Relaxed structures: amorphous SiO2/HfO2 with an oxide layer of 50% Pa and 50% Ta

Each slab has the added oxide between SiO2 below and HfO2 above. Learned potentials melted, quenched and relaxed it. DFT then relaxed only its middle, for up to 12 steps.

A slab (Hf24O116Pa4Si24Ta4), relaxed in r2SCAN:
172
Lattice="10.5 0 0 0 10.5 0 0 0 30" pbc="T T F"
O 1.498 8.148 5.257
O 4.139 8.991 5.387
O 9.318 9.075 5.359
O 6.758 9.815 5.626
O 3.448 6.298 5.677
Si 2.994 7.885 5.86
Si 0.307 8.926 6.048
O 0.81 10.486 6.151
Si 5.265 9.789 6.313
Si 8.231 9.89 6.285
O 5.073 0.924 6.487
O 8.931 0.849 6.676
O 4.364 3.748 6.717
O 0.397 2.699 6.929
Si 3.603 5.219 6.937
Si 0.012 1.104 7.04
Si 4.455 2.186 7.324
O 2.082 4.79 7.368
O 2.952 1.601 7.522
O 2.825 8.132 7.468
O 10.45 8.149 7.466
O 5.263 8.869 7.69
O 8.076 9.159 7.718
Si 1.056 3.74 8.038
O 4.382 6.175 8.045
O 8.307 6.559 8.137
Si 4.171 7.804 8.326
Si 9.045 8.014 8.296
O 0.596 0.721 8.538
O 5.297 2.321 8.723
O 6.665 4.502 8.838
O 10.365 4.466 8.844
Si 2.056 1.378 8.856
O 1.791 2.936 9.246
Si 7.529 5.785 9.329
Si 6.215 3.164 9.698
O 4.045 8.265 9.828
O 6.514 6.96 9.874
O 9.367 8.351 9.87
O 2.754 0.703 10.136
O 7.289 2.006 10.067
O 8.597 5.29 10.449
Si 10.055 4.57 10.472
O 6.826 9.577 10.672
O 8.994 0.383 10.762
Si 7.407 0.651 10.986
O 5.382 3.662 10.97
Si 9.772 9.492 10.977
O 0.855 9.705 11.012
Si 6.637 8.025 11.079
O 0.734 5.456 11.172
Si 3.789 8.123 11.394
Si 2.167 0.018 11.49
O 9.926 3.272 11.459
O 2.807 6.914 11.583
O 5.283 7.925 12.05
O 3.252 9.467 12.011
O 3.096 4.406 12.093
Si 2.029 5.625 12.118
O 7.646 7.203 12.082
O 6.683 1.051 12.348
Si 4.674 4.074 12.356
O 9.323 9.049 12.469
O 1.939 0.988 12.751
O 5.383 5.433 12.862
Si 10.043 3.02 13.085
Si 8.515 7.936 13.272
O 10.049 1.427 13.457
O 4.822 2.91 13.45
O 1.035 3.502 13.602
O 1.661 6.037 13.669
O 8.94 3.871 13.902
Si 0.916 0.694 13.998
Ta 5.929 6.868 13.986
Ta 5.8 1.348 14.076
O 9.537 6.979 14.074
O 7.23 8.333 14.185
O 0.859 9.555 14.2
O 4.748 10.486 14.176
O 7.603 0.845 14.741
Ta 1.692 4.607 15.02
O 4.432 7.111 14.988
O 6.897 5.778 15.102
O 1.242 1.204 15.509
Pa 0.577 7.893 15.485
Hf 8.724 4.982 15.567
O 3.306 4.215 15.853
O 0.198 4.445 16.036
O 5.739 1.749 16.222
O 1.971 6.375 16.169
O 9.725 9.327 16.395
Ta 7.355 0.743 16.564
O 9.339 6.779 16.639
O 8.192 3.756 16.934
Pa 4.104 6.051 16.944
O 7.187 9.448 16.858
Hf 0.462 0.311 17.128
O 9.137 1.293 17.136
O 1.595 8.958 17.111
O 5.541 4.641 17.522
O 5.509 7.449 17.566
Pa 8.569 8.171 18.089
O 7.014 1.413 18.523
O 0.514 1.767 18.609
Hf 8.971 2.893 18.557
Pa 5.355 2.935 18.652
O 3.408 1.899 18.847
O 3.312 7.133 18.823
O 3.32 4.523 18.877
O 10.489 9.769 18.956
O 0.014 4.211 19.109
O 3.49 9.652 19.124
O 7.705 6.685 19.179
O 10.4 7.225 19.185
Hf 1.667 8.42 19.32
Hf 5.123 8.427 19.28
O 7.002 9.288 19.314
Hf 1.829 3.129 19.402
O 7.237 3.806 19.406
O 8.855 1.736 20.303
Hf 7.135 0.421 20.491
Hf 3.56 0.595 20.536
O 5.365 1.669 20.458
Hf 6.933 5.452 20.542
Hf 0.098 5.71 20.511
Hf 3.508 5.804 20.515
O 5.284 6.901 20.539
Hf 10.494 0.543 20.569
O 1.81 6.971 20.788
O 1.781 1.762 20.861
O 5.147 4.419 20.922
O 1.791 4.467 20.997
O 1.711 9.705 20.959
O 5.23 9.746 21.037
O 8.817 4.931 21.108
O 8.842 9.83 21.094
O 0.029 0.435 22.672
O 3.514 0.428 22.667
O 7.034 0.43 22.672
O 0.03 5.684 22.667
O 3.53 5.68 22.67
O 7.012 5.683 22.672
O 0.024 3.161 22.869
O 3.523 3.151 22.853
O 7.018 3.157 22.859
O 0.029 8.407 22.859
O 3.527 8.403 22.861
O 7.03 8.407 22.869
Hf 1.777 4.274 23.151
Hf 5.269 4.277 23.154
Hf 8.771 4.272 23.152
Hf 1.778 9.525 23.152
Hf 5.277 9.518 23.151
Hf 8.78 9.526 23.158
Hf 3.521 1.688 24.248
Hf 7.021 1.691 24.25
Hf 0.029 6.941 24.25
Hf 0.025 1.689 24.256
Hf 3.526 6.937 24.254
Hf 7.025 6.936 24.256
O 1.773 0.397 24.628
O 5.271 0.396 24.614
O 8.779 0.398 24.63
O 1.778 5.647 24.622
O 5.271 5.645 24.632
O 8.774 5.647 24.618
O 1.778 2.839 24.679
O 5.268 2.837 24.679
O 8.767 2.838 24.678
O 1.776 8.089 24.68
O 5.275 8.087 24.681
O 8.781 8.087 24.681

A slab (Hf24O116Pa4Si24Ta4), relaxed in r2SCAN:
172
Lattice="10.5 0 0 0 10.5 0 0 0 30" pbc="T T F"
O 9.98 6.447 5.245
O 8.835 9.25 5.266
O 1.002 4.284 5.591
O 8.344 1.584 5.672
Si 9.176 7.733 5.883
O 4.013 0.08 6.046
O 3.7 4.014 6.008
O 8.813 4.104 5.986
O 5.351 8.254 6.039
O 2.123 1.965 6.112
Si 10.143 5.045 6.085
O 7.734 7.048 6.075
Si 8.335 0.041 6.194
O 6.27 3.27 6.257
Si 2.203 3.553 6.417
Si 7.845 2.907 6.508
O 1.362 9.98 6.47
O 6.756 10.362 6.534
O 5.545 5.747 6.627
Si 2.582 0.539 6.699
Si 5.262 9.753 6.663
Si 5.084 4.227 6.825
Si 6.294 7.138 6.756
O 10.095 8.07 7.18
O 9.394 0.018 7.45
Si 0.196 9.522 7.535
O 10.331 5.324 7.688
O 1.98 3.914 8.005
O 7.871 2.614 8.123
O 4.989 9.603 8.25
O 2.798 0.661 8.298
O 6.611 7.559 8.304
O 4.756 4.007 8.394
Si 0.583 4.335 8.734
O 10.26 2.956 8.907
O 0.914 9.46 8.984
Si 5.65 8.492 9.228
Si 8.757 2.754 9.433
Si 2.087 10.441 9.577
Si 4.955 4.387 9.927
O 4.482 7.58 9.871
O 6.12 5.534 10.135
O 8.546 1.446 10.333
O 8.362 4.04 10.328
O 0.894 4.824 10.254
O 6.318 9.328 10.42
O 3.505 4.718 10.488
O 1.599 1.13 10.568
O 2.083 7.007 10.606
O 2.966 9.528 10.592
O 5.803 3.331 10.896
Si 3.318 7.99 10.9
Si 2.174 5.441 11.01
Si 6.995 4.492 11.069
O 9.386 7.221 11.3
Si 8.641 1.046 11.882
Si 0.975 1.198 12.041
Si 6.375 9.451 12.028
O 10.092 0.367 12.107
O 7.532 0.025 12.313
O 0.638 2.747 12.434
O 7.34 5.106 12.496
O 3.744 7.664 12.458
O 2.422 5.402 12.65
O 6.78 8.014 12.62
O 8.538 2.34 12.893
Pa 8.551 6.893 12.89
O 5.111 10.036 12.858
O 1.855 0.638 13.28
O 9.951 5.09 13.503
Si 3.388 6.442 13.472
Ta 9.91 3.337 13.785
O 9.086 8.961 14.043
O 4.714 5.843 14.213
O 2.429 7.019 14.674
O 3.853 1.688 14.778
Pa 4.883 10.212 14.983
O 7.255 0.533 15.11
Ta 2.075 1.259 15.075
O 0.835 2.899 15.1
O 7.262 6.431 15.118
Si 5.809 5.583 15.397
O 6.173 3.972 15.485
O 9.922 6.792 15.535
Ta 8.848 9.972 15.485
O 0.014 0.381 15.593
O 8.867 3.064 15.603
O 5.41 8.562 15.594
O 2.724 10.175 15.899
Ta 1.246 6.866 16.11
Si 8.417 6.882 16.239
Pa 6.974 2.29 16.468
O 8.362 8.48 16.624
O 5.287 5.911 16.887
O 5.431 0.962 16.998
O 1.76 1.74 17.04
Hf 10.319 2.421 17.008
O 8.687 1.023 17.212
O 1.707 5.447 17.185
O 1.484 8.288 17.171
O 8.393 5.726 17.311
Pa 1.892 10.36 18.238
O 9.916 3.767 18.437
O 3.819 9.577 18.594
O 10.27 9.411 18.718
O 6.934 1.974 18.787
O 0.106 1.392 18.893
Hf 5.291 5.982 18.859
O 3.514 7.05 18.913
O 3.433 1.506 19.022
O 7.033 7.1 19
O 7.006 9.864 18.973
Hf 5.276 0.525 19.114
O 0.026 6.567 19.134
Hf 8.812 0.232 19.211
Hf 1.986 5.745 19.209
Hf 8.65 5.629 19.288
O 3.862 4.544 19.421
O 6.695 4.594 19.4
O 1.795 9.397 20.226
O 1.554 4.129 20.29
Hf 3.287 2.871 20.438
Hf 10.477 2.881 20.353
Hf 10.492 8.198 20.392
Hf 3.594 8.382 20.447
Hf 7.134 3.02 20.49
Hf 6.982 8.417 20.485
O 8.854 4.157 20.721
O 5.214 9.628 20.71
O 8.713 1.615 20.81
O 5.264 1.976 20.823
O 8.805 9.414 20.762
O 8.714 6.94 20.922
O 1.826 6.963 20.918
O 5.238 6.998 20.875
O 1.666 1.74 20.991
O 3.481 2.873 22.564
O 6.986 2.877 22.566
O 10.483 2.874 22.561
O 3.497 8.127 22.572
O 6.992 8.128 22.576
O 10.488 8.123 22.573
O 10.488 0.349 22.755
O 3.487 0.35 22.762
O 6.988 0.354 22.768
O 3.487 5.603 22.759
O 6.987 5.604 22.766
O 10.488 5.603 22.759
Hf 1.737 1.468 23.046
Hf 8.739 1.469 23.049
Hf 5.237 1.469 23.052
Hf 1.738 6.719 23.054
Hf 5.239 6.72 23.058
Hf 8.739 6.722 23.059
Hf 3.484 4.133 24.145
Hf 10.485 4.132 24.144
Hf 6.986 4.134 24.15
Hf 3.489 9.385 24.153
Hf 6.989 9.386 24.157
Hf 10.49 9.387 24.151
O 1.734 2.843 24.514
O 5.235 2.843 24.52
O 8.736 2.845 24.518
O 1.741 8.094 24.523
O 5.239 8.096 24.528
O 8.739 8.095 24.531
O 1.736 0.036 24.577
O 5.236 0.036 24.582
O 8.743 0.037 24.579
O 1.736 5.283 24.575
O 5.233 5.282 24.581
O 8.738 5.284 24.579

A slab (Hf24O116Pa4Si24Ta4), relaxed in r2SCAN:
172
Lattice="10.5 0 0 0 10.5 0 0 0 30" pbc="T T F"
O 6.786 10.088 5.41
O 1.712 0.873 5.538
O 9.535 0.22 5.615
O 4.285 0.281 5.603
O 4.627 8.132 5.669
O 4.343 5.45 5.916
O 7.779 2.079 5.969
O 3.583 2.873 5.961
O 2.183 6.984 5.984
Si 5.308 9.598 6.02
Si 8.001 0.454 6.147
Si 3.167 1.306 6.17
Si 0.483 0.132 6.349
O 9.868 6.897 6.294
Si 3.774 6.914 6.38
O 8.024 4.979 6.56
O 0.832 9.074 6.623
Si 4.42 4.039 6.744
Si 0.841 7.464 6.772
Si 7.532 3.424 6.893
O 5.934 3.531 6.951
Si 8.569 6.41 7.183
O 7.524 7.674 7.425
O 5.565 9.463 7.617
O 7.997 10.326 7.677
O 0.487 0.898 7.796
O 3.092 1.121 7.775
O 3.866 6.94 8.025
O 8.294 2.97 8.244
Si 7.041 9.083 8.179
O 3.903 4.361 8.258
O 1.005 6.893 8.296
Si 1.804 0.98 8.741
O 9.058 6.115 8.694
Si 3.947 5.738 9.132
O 2.128 10.078 9.49
Si 7.896 2.469 9.734
O 6.722 8.658 9.675
O 6.263 2.472 9.825
Si 1.314 6.545 9.854
O 1.724 2.039 9.989
O 2.625 5.628 10.026
O 5.25 6.238 9.989
O 8.444 1.029 10.254
Si 9.102 6.424 10.273
O 4.182 8.594 10.321
Si 5.555 7.793 10.45
O 0.069 5.852 10.607
O 1.593 7.897 10.643
Si 2.671 9.076 10.615
O 8.518 3.491 10.826
O 8.953 7.948 10.861
O 3.876 3.073 10.973
O 7.847 5.829 11.094
Si 5.421 2.699 11.203
Si 2.399 2.526 11.419
Si 8.847 0.697 11.8
O 10.416 0.272 11.851
Si 7.697 4.425 11.868
O 6.278 7.831 11.892
O 6.157 3.942 11.957
Si 7.857 8.237 12.049
O 5.505 1.356 12.105
O 1.478 3.664 12.092
O 2.688 9.592 12.132
O 7.982 9.865 12.308
O 2.599 1.507 12.706
O 8.494 1.802 12.897
O 8.237 4.637 13.382
Pa 1.193 10.263 13.433
O 0.716 5.581 13.53
O 8.214 7.682 13.531
Si 1.175 4.03 13.657
O 0.764 8.242 13.685
Pa 4.82 0.984 14.059
O 5.868 9.697 14.184
O 0.025 3.1 14.32
O 4.829 2.956 14.464
Si 0.838 6.853 14.518
O 2.468 3.924 14.649
Hf 8.537 2.895 14.669
O 9.787 10.297 14.684
O 6.946 1.458 14.946
Pa 7.826 9.853 14.872
O 2.943 10.182 14.868
Hf 8.244 6.202 15.018
O 2.239 6.813 15.281
O 4.73 5.791 15.501
O 10.044 6.704 15.509
Ta 4.021 4.148 15.786
O 7.914 4.452 15.872
O 7.348 7.723 16.058
O 9.228 1.868 16.369
O 4.479 0.965 16.579
Hf 3.474 6.922 16.773
Ta 3.032 10.154 16.789
O 6.959 10.283 16.833
O 1.593 0.969 16.863
O 4.52 8.686 16.902
O 1.887 8.601 17.104
O 5.364 3.494 17.171
O 2.906 4.831 17.197
Ta 0.202 2.162 17.401
O 0.329 4.002 17.363
Hf 6.116 1.449 17.721
Pa 6.616 8.343 18.022
O 5.192 6.394 18.225
O 8.516 9.056 18.398
O 7.423 2.867 18.637
Hf 6.384 4.673 18.561
O 7.75 6.234 18.57
O 2.687 6.687 18.713
Hf 1.374 4.947 18.821
O 3.077 9.993 18.811
O 2.162 2.974 18.947
O 9.995 1.696 19.066
Hf 1.501 8.453 19.126
O 6.084 10.338 19.112
O 0.228 6.816 19.207
O 4.83 1.856 19.357
O 4.957 4.512 19.99
O 10.187 4.469 19.979
O 0.287 9.688 19.971
Hf 9.015 6.287 20.127
O 5.165 8.226 20.109
Ta 3.526 2.931 20.197
Hf 8.806 2.936 20.169
Hf 4.1 6.526 20.171
Hf 8.908 9.921 20.15
Hf 4.376 10.162 20.239
O 7.712 4.671 20.638
O 2.575 4.79 20.647
O 2.668 8.128 20.745
O 8.112 8.112 20.724
O 2.908 1.207 20.818
O 7.992 1.153 20.754
O 3.86 2.935 22.341
O 9.111 2.931 22.338
O 3.861 6.434 22.34
O 9.11 6.43 22.338
O 3.86 9.932 22.34
O 9.11 9.929 22.339
O 1.332 2.931 22.537
O 6.583 2.93 22.535
O 1.333 6.433 22.535
O 6.581 6.43 22.534
O 1.332 9.933 22.536
O 6.581 9.931 22.534
Hf 2.444 1.182 22.825
Hf 7.695 1.181 22.82
Hf 2.445 4.684 22.824
Hf 7.696 4.681 22.821
Hf 2.446 8.183 22.823
Hf 7.695 8.181 22.821
Hf 5.11 2.931 23.926
Hf 10.358 2.93 23.924
Hf 5.109 6.43 23.924
Hf 10.357 6.43 23.924
Hf 5.109 9.93 23.925
Hf 10.359 9.93 23.925
O 1.003 1.18 24.348
O 3.811 1.184 24.299
O 6.253 1.18 24.347
O 9.06 1.183 24.296
O 1.002 4.681 24.346
O 3.811 4.687 24.3
O 6.253 4.68 24.346
O 9.061 4.682 24.297
O 1.003 8.181 24.348
O 3.812 8.184 24.299
O 6.254 8.18 24.344
O 9.061 8.181 24.296

A slab (Hf24O116Pa4Si24Ta4), relaxed in r2SCAN:
172
Lattice="10.5 0 0 0 10.5 0 0 0 30" pbc="T T F"
O 10.209 9.089 5.398
O 7.659 10.104 5.388
O 9.969 1.146 5.486
O 5.818 1.536 5.503
O 5.078 9.391 5.463
O 4.571 6.675 5.579
O 2.568 8.235 5.598
O 1.618 2.688 5.748
O 4.926 4.071 5.95
Si 9.177 10.267 5.918
Si 6.171 0 5.964
O 2.42 5.132 5.99
O 7.561 3.459 6.138
Si 4.148 8.184 6.053
Si 1.2 8.951 6.112
O 1.77 10.483 6.124
Si 0.911 1.338 6.255
Si 6.017 2.934 6.342
Si 4.015 5.354 6.367
Si 1.333 4.062 6.583
O 10.188 4.301 6.59
Si 8.727 3.839 7.227
O 0.701 8.116 7.416
O 6.209 0.022 7.594
O 9.097 10.41 7.559
O 4.386 8.223 7.675
O 0.667 1.459 7.854
O 5.759 2.565 7.913
O 4.184 5.686 7.976
O 1.819 3.884 8.105
O 8.077 5.046 8.088
O 8.884 2.545 8.2
Si 9.695 1.157 8.444
Si 5.887 1.155 8.704
Si 4.749 7.035 8.736
O 6.361 6.863 8.945
O 1.328 6.231 9.006
Si 0.97 7.788 8.951
Si 7.244 5.535 9.381
Si 1.424 4.685 9.452
O 10.027 8.32 9.55
O 2.107 8.67 9.635
O 9.868 0.523 9.91
O 6.402 4.231 9.882
O 10.453 4.215 10
O 6.062 1.538 10.219
O 4.218 7.429 10.196
O 2.607 4.407 10.477
O 8.298 5.797 10.563
Si 9.772 9.514 10.631
Si 3.062 8.348 10.929
Si 6.151 3.143 11.058
Si 9.666 5.119 11.119
O 2.911 1.857 11.184
O 8.297 9.623 11.3
O 0.154 6.322 11.44
O 3.536 9.823 11.383
Si 3.144 3.403 11.625
O 4.755 3.523 11.685
O 0.256 9.143 11.853
O 7.263 3.083 12.194
O 2.465 7.554 12.171
Si 3.099 0.632 12.257
O 9.44 4.342 12.51
Si 8.234 9.795 12.938
O 1.656 0.626 13.006
O 2.481 3.813 13.002
O 6.85 0.046 13.245
Pa 0.547 7.368 13.198
O 4.315 0.896 13.269
Si 8.136 3.908 13.385
O 9.472 0.249 13.523
O 8.426 8.309 13.556
Si 0.503 0.083 13.985
O 7.291 5.155 14.015
O 1.55 5.97 14.368
O 0.98 9.06 14.449
Ta 5.465 10.481 14.6
O 8.449 2.976 14.66
O 4.443 3.824 14.844
Ta 2.587 4.386 14.864
O 9.581 6.626 15.023
Hf 7.489 7.234 15.134
O 6.265 8.841 15.143
O 3.67 9.691 15.119
O 0.775 0.662 15.516
O 1.513 3.147 15.576
O 5.904 1.363 15.699
Pa 6.261 3.692 15.841
O 5.928 6.174 15.991
Ta 2.182 9.881 16.18
O 3.078 5.548 16.4
Pa 9.951 2.682 16.742
O 0.021 4.667 16.923
O 8.276 7.669 16.947
O 7.902 4.125 17.046
Pa 10.338 6.704 16.966
O 1.465 8.323 17.006
O 8.742 1.121 17.072
O 2.874 0.581 17.353
Ta 4.562 6.138 17.376
O 5.241 4.238 17.53
O 4.002 7.938 17.662
O 0.84 2.307 18.566
O 8.995 6.092 18.816
O 6.362 6.346 18.819
O 0.998 6.514 18.789
O 9.26 9.523 18.802
O 9.023 2.845 18.875
O 6.699 9.664 18.912
Hf 8.021 0.84 18.994
O 6.599 2.439 18.958
Hf 7.643 4.374 19.126
Hf 2.519 7.857 19.139
Hf 7.926 7.954 19.098
Hf 2.471 1.288 19.233
O 3.725 5.918 19.216
O 1.666 9.699 19.274
O 3.525 2.925 19.668
O 4.192 0.567 20.088
Hf 5.231 2.452 20.417
Hf 10.397 2.769 20.444
Hf 0.006 9.621 20.439
O 9.323 0.892 20.524
Hf 10.376 6.072 20.5
Hf 5.19 6.327 20.485
O 4.076 8.123 20.471
Hf 5.449 9.643 20.503
O 9.275 7.875 20.646
O 6.169 4.416 20.74
O 9.003 4.442 20.704
O 1.312 1.09 20.943
O 1.089 4.404 20.922
O 6.616 7.853 20.901
O 6.599 0.841 20.982
O 1.309 7.787 20.957
O 0.092 2.644 22.587
O 5.343 2.647 22.591
O 0.097 6.147 22.589
O 5.346 6.145 22.59
O 0.095 9.649 22.59
O 5.346 9.648 22.591
O 2.621 2.646 22.789
O 7.871 2.645 22.786
O 2.624 6.144 22.788
O 7.874 6.146 22.784
O 2.624 9.646 22.787
O 7.872 9.646 22.794
Hf 1.51 0.895 23.072
Hf 6.76 0.896 23.076
Hf 1.51 4.396 23.074
Hf 6.76 4.396 23.073
Hf 1.512 7.896 23.073
Hf 6.761 7.895 23.075
Hf 4.095 2.645 24.178
Hf 9.347 2.644 24.174
Hf 4.098 6.144 24.177
Hf 9.346 6.144 24.175
Hf 4.097 9.646 24.176
Hf 9.35 9.645 24.178
O 0.145 0.896 24.547
O 5.394 0.897 24.549
O 0.142 4.395 24.544
O 5.393 4.394 24.547
O 0.144 7.897 24.546
O 5.394 7.894 24.547
O 2.952 0.896 24.6
O 8.204 0.897 24.602
O 2.951 4.396 24.602
O 8.202 4.396 24.597
O 2.954 7.896 24.599
O 8.203 7.893 24.601

A slab (Hf24O116Pa4Si24Ta4), relaxed in r2SCAN:
172
Lattice="10.5 0 0 0 10.5 0 0 0 30" pbc="T T F"
O 7.376 3.233 5.058
O 6.539 0.26 5.466
Si 7.037 1.801 5.843
O 9.09 5.178 5.958
O 6.461 5.6 6.012
Si 7.638 4.477 6.099
O 8.537 1.467 6.371
O 10.352 9.984 6.428
O 4.227 7.091 6.472
O 6.605 8.215 6.531
O 5.668 2.308 6.583
O 0.634 2.072 6.651
O 10.481 7.232 6.686
Si 6.073 9.755 6.683
Si 5.798 6.813 6.841
O 4.453 9.65 6.82
Si 9.944 0.983 6.957
O 3.15 3.108 7.048
O 2.06 8.692 6.953
O 0.946 4.693 7.06
Si 10.15 5.696 7.083
Si 0.469 8.68 7.203
Si 3.575 8.362 7.29
Si 1.544 3.213 7.389
O 7.687 3.846 7.597
Si 4.573 2.698 7.709
O 6.627 10.364 8.098
O 5.784 6.479 8.448
O 9.738 0.863 8.558
O 5.279 3.87 8.623
O 9.519 5.755 8.577
O 4.537 1.378 8.665
O 0.088 8.867 8.785
O 3.736 7.984 8.879
O 1.504 2.949 8.977
Si 6.876 3.673 8.981
Si 5.978 0.838 9.23
O 6.997 2.11 9.36
Si 4.925 7.192 9.603
Si 10.454 10.288 9.595
Si 8.845 5.623 10.009
O 1.254 0.639 10.124
O 7.632 4.549 10.091
Si 1.085 2.251 10.414
O 8.19 7.021 10.431
O 5.87 8.172 10.464
O 4.311 6.1 10.597
O 5.894 0.343 10.773
O 9.702 9.74 10.891
O 10.095 5.273 10.956
O 10.107 2.344 11.166
O 1.891 6.594 11.444
Si 7.071 7.646 11.404
O 2.08 2.97 11.472
Si 3.407 6.258 11.902
Si 0.474 6.079 12.024
Si 6.226 1.041 12.227
O 7.759 1.598 12.198
O 7.826 8.789 12.241
Si 9.447 8.885 12.231
Si 9.136 2.382 12.498
O 6.469 6.652 12.529
O 10.144 7.404 12.455
O 5.088 2.184 12.601
O 3.478 4.872 12.704
Si 2.273 3.8 12.854
O 3.916 7.482 12.877
O 8.911 3.886 13.059
O 0.932 4.854 13.09
O 9.922 9.801 13.426
O 5.914 0.12 13.533
O 3.205 10.053 13.457
O 9.83 1.837 13.923
Si 3.221 8.552 13.987
O 2.492 2.818 14.083
Ta 5.888 7.201 14.274
Pa 4.213 1.288 14.352
O 1.891 7.957 14.627
Pa 9.883 4.114 14.981
O 7.357 7.944 15.019
Ta 9.927 0.147 15.101
O 8.351 5.302 15.146
O 5.606 5.638 15.113
O 4.462 8.298 15.075
O 1.301 0.393 15.391
O 0.567 5.611 15.767
O 8.153 0.157 15.873
O 10.005 8.838 15.877
O 5.363 2.997 15.966
O 4.223 0.169 16.067
Hf 6.843 4.556 16.361
Hf 1.043 7.529 16.398
O 8.269 3.1 16.455
Hf 8.136 8.287 16.89
O 10.16 1.335 16.99
O 2.863 2.108 17.116
Hf 4.3 9.047 17.242
Ta 1.472 0.82 17.327
O 7.364 6.324 17.313
O 2.987 7.304 17.359
O 6.146 8.6 17.442
Hf 7.984 1.335 17.601
O 9.905 7.176 17.643
O 1.757 9.451 17.608
Ta 4.511 2.931 17.704
O 3.672 4.561 17.864
O 5.967 1.396 18.212
O 6.21 4.134 18.308
O 8.442 9.831 18.282
Hf 3.137 6.176 19.03
O 4.12 9.986 18.988
O 1.243 5.359 19.109
O 1.419 0.976 19.226
Hf 6.964 6.014 19.245
O 8.712 4.86 19.393
O 8.492 1.641 19.504
Hf 10.02 6.533 19.536
O 4.151 2.616 19.681
O 5.031 6.063 19.701
O 8.127 7.53 19.863
O 0.034 8.446 20.011
Hf 5.188 0.841 20.139
O 2.68 7.783 20.195
Pa 1.922 9.67 20.291
Pa 8.7 9.737 20.419
Hf 8.369 3.318 20.743
Hf 1.251 4.117 20.798
Hf 5.107 4.124 20.777
O 6.406 2.549 20.894
O 10.297 2.899 20.961
O 3.198 4.907 21.048
O 6.772 10.414 21.06
O 10.368 0.104 21.239
O 3.457 0.375 21.233
O 6.894 5.067 21.164
O 0.007 5.576 21.288
O 1.585 4.099 22.857
O 5.08 4.1 22.856
O 8.582 4.105 22.851
O 1.58 9.351 22.854
O 5.088 9.352 22.852
O 8.579 9.353 22.855
O 5.085 1.376 23.048
O 8.583 1.381 23.039
O 1.585 6.625 23.05
O 5.082 6.628 23.046
O 8.582 6.628 23.047
O 1.581 1.376 23.054
Hf 3.332 0.263 23.337
Hf 6.835 0.26 23.337
Hf 10.33 0.263 23.338
Hf 3.333 5.511 23.342
Hf 6.831 5.512 23.337
Hf 10.332 5.514 23.337
Hf 1.582 2.849 24.441
Hf 5.084 2.845 24.439
Hf 8.582 2.847 24.433
Hf 1.583 8.097 24.437
Hf 5.084 8.097 24.437
Hf 8.582 8.097 24.438
O 3.332 4.139 24.816
O 6.831 4.138 24.807
O 10.331 4.14 24.809
O 3.333 9.39 24.806
O 6.832 9.389 24.813
O 10.327 9.39 24.81
O 3.334 1.698 24.865
O 6.837 1.696 24.862
O 10.328 1.699 24.864
O 3.334 6.949 24.865
O 6.831 6.947 24.864
O 10.332 6.949 24.863
